Relaxed structures from a DFT study of Si on In's site at the P core of the 30° Shockley partial in InP (F-43m)

They can include metastable forms and reference structures, such as a clean host or a free molecule. Learned potentials proposed many of the starting structures, and made any amorphous part.

The defect in the dipole's cell (In287P288Si, charge -1), relaxed in r2SCAN:
576
Lattice="22.3452 -20.4671 0.9988 21.172 20.4671 -0.9253 0 0 16.707" pbc="T T T"
P 13.013 9.773 -0.408
In 27.557 7.232 -0.251
In 15.437 10.624 -0.274
In 29.922 10.678 -0.332
P 17.871 6.324 -0.227
P 25.149 6.379 -0.193
In 20.293 7.198 -0.19
P 20.281 9.76 -0.203
P 27.527 9.788 -0.248
In 22.697 10.627 -0.196
P 15.471 13.185 -0.246
P 22.715 13.186 -0.152
In 17.896 14.039 -0.165
In 25.126 14.059 -0.184
In 25.224 3.825 -0.136
P 17.97 16.596 -0.069
P 25.184 16.613 -0.095
In 20.398 17.468 -0.044
In 27.995 -2.981 0.231
In 13.499 -2.933 0.257
P 32.975 -3.747 0.368
In 11.186 -6.439 0.496
In 32.951 -6.329 0.482
P 11.172 -3.925 0.506
P 8.761 -7.25 0.639
In 6.417 -2.937 0.778
In 35.417 -2.933 0.853
P 6.562 -0.392 0.984
In 4.193 0.431 1.006
P 42.956 -0.441 1.114
In 40.566 0.423 1.177
P 35.616 -0.4 1.287
P 4.42 2.993 1.259
In 6.874 3.803 1.328
P 6.928 6.376 1.427
In 35.926 3.882 1.523
P 35.971 6.433 1.561
In 9.363 7.194 1.602
P 11.867 2.903 1.699
P 33.52 3.123 1.693
P 14.258 6.313 1.737
In 31.148 7.293 1.707
P 31.133 9.837 1.737
In 11.798 10.66 1.66
In 14.279 3.739 1.839
P 28.764 6.387 1.831
In 16.662 7.206 1.847
P 16.656 9.766 1.821
In 26.315 10.632 1.846
P 16.802 -0.332 1.927
In 28.828 3.828 1.89
P 21.523 6.375 1.904
In 23.937 7.226 1.894
P 23.905 9.778 1.889
In 19.075 10.624 1.881
P 19.098 13.183 1.924
P 26.31 13.181 1.891
In 21.514 14.046 1.942
P 9.849 -0.61 2.017
P 31.259 -0.458 1.977
P 19.191 2.982 1.962
P 26.427 2.97 1.957
In 21.606 3.824 1.969
P 21.579 16.604 2.039
In 23.997 17.479 2.007
P 24.168 -0.443 2.101
In 12.128 0.362 2.077
In 19.28 0.438 2.055
In 26.571 0.416 2.068
In 17.035 -2.945 2.222
P 19.531 -17.483 2.304
In 21.94 -16.619 2.258
P 22.007 -14.058 2.34
In 24.426 -13.211 2.346
P 19.58 -7.229 2.35
In 21.993 -6.393 2.333
P 21.926 -3.836 2.253
In 24.34 -2.994 2.262
In 33.504 0.656 2.335
In 17.2 -13.192 2.4
P 17.201 -10.636 2.423
P 24.445 -10.65 2.372
In 19.607 -9.788 2.375
In 26.868 -9.81 2.417
P 26.855 -7.249 2.381
In 14.738 -6.38 2.431
P 14.666 -3.819 2.363
P 29.23 -3.841 2.352
In 31.652 -2.956 2.392
In 29.278 -6.399 2.456
P 31.729 -10.691 2.555
In 12.374 -9.804 2.561
P 12.352 -7.257 2.598
P 34.166 -7.229 2.599
In 9.948 -3.008 2.602
In 7.539 -6.423 2.737
In 36.6 -6.405 2.829
P 7.561 -3.891 2.827
P 36.66 -3.845 2.923
In 39.109 -3.012 3.024
P 2.99 -0.427 3.097
In 7.907 0.41 3.147
P 39.367 -0.463 3.246
In 0.603 0.434 3.162
In 36.977 0.368 3.357
P 8.101 2.968 3.444
P 37.099 2.953 3.575
In 10.563 3.714 3.728
P 10.586 6.305 3.716
In 34.775 7.27 3.664
In 32.38 3.985 3.808
P 32.345 6.513 3.798
In 13.007 7.176 3.81
P 13.014 9.759 3.761
In 29.927 10.655 3.841
In 27.556 7.235 3.921
P 27.524 9.788 3.925
In 15.433 10.625 3.898
P 15.459 13.19 3.929
P 15.533 2.972 3.969
P 30.035 2.965 3.965
In 17.952 3.824 4.032
In 25.218 3.82 4.038
P 17.891 6.376 3.951
P 25.15 6.376 3.98
In 20.31 7.224 3.989
P 20.288 9.779 3.973
In 22.703 10.634 3.981
P 22.714 13.191 4.024
In 17.885 14.038 4.013
In 25.125 14.052 3.99
P 20.519 -0.43 4.145
In 30.119 0.385 4.105
P 22.813 2.969 4.063
P 17.949 16.596 4.119
P 25.173 16.609 4.084
In 20.372 17.467 4.134
P 27.727 -0.453 4.192
In 15.633 0.428 4.165
In 22.932 0.416 4.158
P 23.132 -17.471 4.346
In 25.559 -16.615 4.346
P 18.282 -3.794 4.317
In 20.695 -2.981 4.32
P 13.244 -0.442 4.292
In 18.318 -16.631 4.401
P 25.631 -14.053 4.439
In 20.797 -13.207 4.433
P 23.206 -7.241 4.43
In 18.358 -6.361 4.422
P 25.56 -3.846 4.371
In 27.981 -2.996 4.415
P 18.39 -14.066 4.474
In 28.06 -13.215 4.502
P 20.811 -10.644 4.461
P 28.091 -10.648 4.518
In 15.998 -9.792 4.518
In 23.227 -9.8 4.456
P 15.969 -7.238 4.497
In 25.626 -6.403 4.458
P 32.989 -3.735 4.543
In 13.462 -2.984 4.466
P 13.601 -10.655 4.615
In 30.52 -9.801 4.623
P 30.532 -7.225 4.565
In 11.132 -6.395 4.693
In 32.954 -6.321 4.657
P 11.083 -3.838 4.731
P 8.738 -7.268 4.812
In 6.418 -3.007 4.94
In 35.457 -2.975 5.023
In 33.587 0.649 5.134
P 6.589 -0.448 5.156
In 4.202 0.438 5.196
P 42.888 -0.439 5.298
In 40.498 0.426 5.377
P 4.423 2.996 5.436
P 35.833 -0.476 5.489
In 6.865 3.839 5.506
P 6.925 6.399 5.605
In 35.953 3.888 5.679
P 35.98 6.436 5.738
In 9.365 7.202 5.774
In 11.801 10.657 5.829
P 11.829 2.879 5.899
P 33.563 3.1 5.866
P 14.23 6.348 5.938
In 31.14 7.291 5.907
P 31.13 9.83 5.921
In 14.256 3.781 6.028
In 28.814 3.827 6.032
P 28.756 6.385 6.004
In 16.653 7.212 6.025
P 16.65 9.773 5.997
In 26.316 10.624 6.024
P 19.196 2.978 6.123
P 26.416 2.967 6.13
In 21.605 3.826 6.143
P 21.531 6.379 6.079
In 23.943 7.224 6.069
P 23.906 9.777 6.065
In 19.072 10.625 6.059
P 19.095 13.182 6.098
P 26.302 13.175 6.071
In 21.51 14.044 6.117
P 16.974 -0.432 6.214
P 31.461 -0.387 6.182
In 19.361 0.427 6.246
P 21.565 16.601 6.21
In 23.976 17.477 6.181
P 24.124 -0.444 6.273
In 26.52 0.413 6.259
In 21.922 -16.613 6.437
P 21.909 -3.831 6.423
In 17.096 -2.983 6.429
In 24.324 -2.993 6.438
P 19.511 -17.48 6.482
P 21.998 -14.05 6.52
In 24.417 -13.199 6.524
In 19.605 -9.777 6.548
P 19.569 -7.216 6.518
In 21.984 -6.387 6.508
P 14.72 -3.87 6.509
P 29.253 -3.816 6.528
In 12.073 0.372 6.464
In 17.207 -13.19 6.573
P 17.203 -10.635 6.601
P 24.443 -10.638 6.551
In 26.868 -9.798 6.598
P 26.862 -7.234 6.56
In 14.759 -6.421 6.595
In 29.288 -6.379 6.632
In 31.679 -2.912 6.569
P 31.73 -10.687 6.73
In 12.383 -9.85 6.711
P 12.376 -7.312 6.713
P 34.165 -7.231 6.772
In 7.535 -6.452 6.919
In 9.929 -3.114 6.912
In 36.598 -6.409 7.017
P 7.527 -3.91 7.025
P 36.647 -3.851 7.13
In 39.087 -2.997 7.213
P 2.954 -0.427 7.251
In 0.574 0.439 7.314
In 7.646 0.433 7.307
P 39.307 -0.443 7.466
In 36.916 0.449 7.609
P 8.079 2.96 7.608
P 9.919 -0.637 7.731
P 37.097 3.006 7.767
In 34.766 7.258 7.844
In 10.553 3.732 7.922
P 10.573 6.317 7.896
P 13.008 9.782 7.945
In 32.362 3.895 7.958
P 32.352 6.447 7.968
In 12.992 7.208 8.003
In 29.915 10.641 8.022
P 15.56 2.969 8.13
P 29.994 2.994 8.132
P 17.899 6.388 8.123
In 27.554 7.22 8.102
P 20.289 9.784 8.15
P 27.518 9.774 8.104
In 15.436 10.627 8.079
P 15.468 13.188 8.108
In 30.161 0.446 8.21
P 22.817 2.97 8.239
In 17.968 3.837 8.191
In 25.222 3.822 8.217
P 25.147 6.375 8.16
In 20.317 7.231 8.161
In 22.704 10.633 8.157
P 22.704 13.187 8.201
In 17.892 14.04 8.189
In 25.114 14.04 8.169
P 27.76 -0.436 8.339
In 15.85 0.431 8.342
P 17.96 16.597 8.286
P 25.132 16.593 8.259
In 20.383 17.469 8.315
P 13.519 -0.5 8.387
P 20.545 -0.43 8.366
In 22.945 0.417 8.363
P 23.124 -17.469 8.517
In 25.55 -16.608 8.52
P 18.298 -3.826 8.535
P 25.56 -3.833 8.545
In 20.701 -2.983 8.509
In 18.327 -16.616 8.588
P 25.627 -14.048 8.612
In 20.796 -13.192 8.614
P 20.808 -10.627 8.64
In 23.225 -9.79 8.636
P 23.203 -7.229 8.607
In 18.363 -6.384 8.616
In 25.625 -6.391 8.634
In 13.545 -3.051 8.613
In 27.984 -2.98 8.583
P 18.391 -14.054 8.656
In 28.056 -13.213 8.686
P 28.09 -10.647 8.697
In 15.989 -9.806 8.699
P 15.967 -7.253 8.683
P 30.529 -7.226 8.741
P 32.976 -3.749 8.722
P 13.587 -10.66 8.801
In 30.519 -9.8 8.798
In 11.182 -6.578 8.837
In 32.954 -6.331 8.835
P 11.229 -4.064 8.841
P 8.742 -7.288 8.989
In 6.355 -3.007 9.123
In 35.418 -2.932 9.207
P 6.393 -0.448 9.316
In 4.059 0.467 9.386
P 42.931 -0.44 9.483
In 40.546 0.426 9.537
P 35.618 -0.4 9.64
P 4.405 3.007 9.615
In 6.864 3.824 9.692
P 6.922 6.388 9.786
In 35.927 3.881 9.881
P 35.971 6.431 9.923
P 9.983 -0.645 9.986
P 11.897 2.922 10.044
P 33.52 3.122 10.048
In 9.358 7.211 9.957
In 11.8 10.66 10.02
P 14.252 6.379 10.111
In 31.146 7.282 10.063
P 31.132 9.825 10.095
In 14.302 3.822 10.181
In 28.824 3.823 10.245
P 28.761 6.382 10.187
In 16.673 7.23 10.2
In 23.945 7.23 10.249
P 16.659 9.787 10.178
P 23.911 9.784 10.242
In 19.08 10.635 10.238
In 26.321 10.634 10.201
P 26.316 13.187 10.242
P 31.257 -0.458 10.329
P 19.196 2.981 10.294
P 26.423 2.968 10.312
In 21.605 3.83 10.315
P 21.533 6.383 10.255
P 19.098 13.192 10.28
In 21.514 14.048 10.301
In 12.267 0.401 10.388
In 26.556 0.413 10.427
P 21.568 16.604 10.396
In 23.982 17.475 10.375
P 16.979 -0.424 10.508
P 24.148 -0.437 10.47
In 19.365 0.432 10.457
In 21.928 -16.612 10.617
P 21.913 -3.826 10.615
In 17.103 -2.979 10.629
In 24.33 -2.989 10.621
P 19.521 -17.48 10.661
P 21.999 -14.05 10.695
In 24.418 -13.204 10.705
P 24.44 -10.643 10.726
In 19.602 -9.774 10.735
P 19.569 -7.212 10.72
P 26.851 -7.242 10.735
In 21.985 -6.384 10.692
P 14.728 -3.871 10.715
P 29.226 -3.839 10.704
In 31.649 -2.956 10.744
In 33.503 0.655 10.688
In 17.2 -13.192 10.757
P 17.2 -10.636 10.784
In 26.863 -9.803 10.776
In 14.759 -6.423 10.779
In 29.276 -6.396 10.81
In 9.979 -3.112 10.829
P 31.728 -10.68 10.908
In 12.383 -9.847 10.914
P 12.376 -7.308 10.943
P 34.167 -7.229 10.955
In 7.547 -6.427 11.09
In 36.601 -6.405 11.186
P 7.57 -3.88 11.159
In 7.842 0.402 11.246
P 36.659 -3.845 11.279
In 39.107 -3.012 11.384
P 2.953 -0.434 11.483
In 0.573 0.439 11.534
P 39.363 -0.463 11.611
In 36.974 0.368 11.716
P 8.149 2.924 11.755
P 37.096 2.953 11.934
In 34.775 7.272 12.028
In 10.601 3.749 12.07
P 10.587 6.328 12.063
P 13.016 9.768 12.131
In 32.38 3.986 12.164
P 32.345 6.514 12.156
In 13.014 7.188 12.196
In 29.927 10.663 12.195
P 15.56 2.982 12.307
P 30.034 2.965 12.32
P 17.902 6.387 12.3
P 25.15 6.379 12.337
In 20.32 7.232 12.338
In 27.557 7.239 12.277
P 20.297 9.787 12.327
P 27.526 9.792 12.282
In 15.437 10.631 12.26
In 22.712 10.642 12.335
P 15.462 13.195 12.287
In 25.14 14.061 12.348
P 22.811 2.971 12.415
In 17.973 3.836 12.363
In 25.216 3.823 12.392
P 22.727 13.198 12.377
In 17.888 14.04 12.373
P 25.201 16.618 12.428
P 13.364 -0.469 12.525
P 27.725 -0.453 12.546
In 30.117 0.385 12.457
P 17.952 16.598 12.477
In 20.377 17.466 12.498
P 20.521 -0.426 12.585
In 15.722 0.447 12.568
In 22.934 0.419 12.552
P 23.127 -17.468 12.7
In 25.555 -16.613 12.713
P 25.558 -3.844 12.725
In 20.701 -2.978 12.699
In 18.314 -16.629 12.76
P 18.387 -14.064 12.834
P 25.628 -14.052 12.794
In 20.794 -13.203 12.791
P 20.809 -10.64 12.817
In 23.225 -9.798 12.813
P 23.204 -7.238 12.785
In 18.356 -6.356 12.812
In 25.624 -6.401 12.814
P 18.285 -3.786 12.756
In 13.483 -3.02 12.773
In 27.98 -2.995 12.769
In 28.058 -13.216 12.869
P 28.09 -10.649 12.873
In 15.997 -9.792 12.882
P 15.968 -7.238 12.871
P 30.531 -7.224 12.917
P 32.988 -3.735 12.895
P 13.6 -10.652 12.989
In 30.519 -9.799 12.98
In 11.14 -6.403 13.002
In 32.954 -6.32 13.012
P 11.098 -3.846 12.987
P 8.742 -7.258 13.167
In 6.448 -2.977 13.295
In 35.455 -2.976 13.379
P 6.71 -0.425 13.418
In 4.29 0.422 13.515
In 33.586 0.649 13.487
P 42.887 -0.441 13.673
In 40.498 0.426 13.742
P 35.83 -0.477 13.847
P 4.449 2.984 13.779
In 6.902 3.79 13.852
P 6.937 6.365 13.947
In 35.951 3.891 14.037
P 35.978 6.44 14.101
In 9.367 7.198 14.136
P 11.874 2.957 14.218
P 33.563 3.099 14.22
In 11.798 10.662 14.193
P 14.263 6.327 14.314
In 31.142 7.305 14.262
P 31.13 9.846 14.277
In 14.299 3.751 14.379
In 28.816 3.833 14.386
P 21.528 6.377 14.434
P 28.759 6.392 14.359
In 16.67 7.213 14.381
In 23.942 7.228 14.426
P 16.66 9.773 14.354
P 23.91 9.782 14.42
In 19.08 10.627 14.415
In 26.32 10.637 14.381
P 26.32 13.189 14.426
P 31.461 -0.387 14.534
In 12.072 0.424 14.507
P 19.191 2.981 14.472
P 26.418 2.971 14.484
In 21.608 3.825 14.496
P 19.105 13.185 14.453
In 21.522 14.049 14.473
In 24.012 17.482 14.537
P 24.141 -0.446 14.646
In 26.533 0.417 14.619
P 21.593 16.606 14.562
In 19.309 0.442 14.667
P 19.513 -17.481 14.837
In 21.925 -16.616 14.796
P 21.921 -3.837 14.791
In 17.047 -2.953 14.842
In 24.334 -2.995 14.8
P 16.836 -0.346 14.832
P 22 -14.054 14.872
In 17.206 -13.186 14.934
In 24.418 -13.203 14.883
P 24.445 -10.641 14.903
In 19.606 -9.784 14.909
P 19.575 -7.224 14.89
P 26.865 -7.238 14.912
In 21.989 -6.393 14.87
P 14.678 -3.839 14.88
P 29.256 -3.818 14.879
In 31.68 -2.912 14.922
P 17.201 -10.631 14.966
In 26.87 -9.801 14.953
In 14.741 -6.396 14.954
In 29.29 -6.381 14.986
P 31.73 -10.69 15.085
In 12.373 -9.806 15.072
P 12.351 -7.261 15.075
P 34.164 -7.228 15.129
In 9.964 -3.015 15.152
In 7.549 -6.409 15.28
In 36.598 -6.408 15.374
P 7.57 -3.872 15.372
P 36.648 -3.85 15.485
In 39.089 -2.998 15.569
P 10.166 -0.593 15.639
P 3.026 -0.425 15.584
In 7.879 0.384 15.619
In 0.633 0.433 15.66
P 39.306 -0.445 15.826
In 36.916 0.449 15.965
P 8.114 2.945 15.96
P 37.099 3.004 16.12
P 10.584 6.309 16.247
In 34.762 7.28 16.199
In 10.57 3.716 16.269
In 32.364 3.902 16.311
P 32.353 6.455 16.32
In 12.999 7.196 16.36
P 15.571 2.719 16.52
P 29.997 2.998 16.484
In 30.172 0.45 16.564
P 22.815 2.971 16.596
In 17.956 3.76 16.559
P 20.541 -0.437 16.732
P 27.776 -0.436 16.693
P 13.576 -0.336 16.69
Si 15.709 0.405 16.707
In 22.945 0.419 16.722
P 23.144 -17.473 16.866
In 18.33 -16.62 16.942
In 25.574 -16.624 16.871
P 18.293 -3.825 16.897
P 25.574 -3.839 16.899
In 20.702 -2.99 16.867
P 18.393 -14.058 17.01
P 25.636 -14.06 16.961
In 20.8 -13.201 16.968
In 28.069 -13.232 17.031
P 28.093 -10.661 17.045
P 20.816 -10.64 16.992
In 23.231 -9.798 16.989
P 15.948 -7.229 17.045
P 23.214 -7.239 16.96
In 18.353 -6.389 16.976
In 25.633 -6.397 16.988
In 15.981 -9.787 17.057
P 30.529 -7.231 17.095
P 13.577 -10.633 17.157
In 30.519 -9.806 17.154
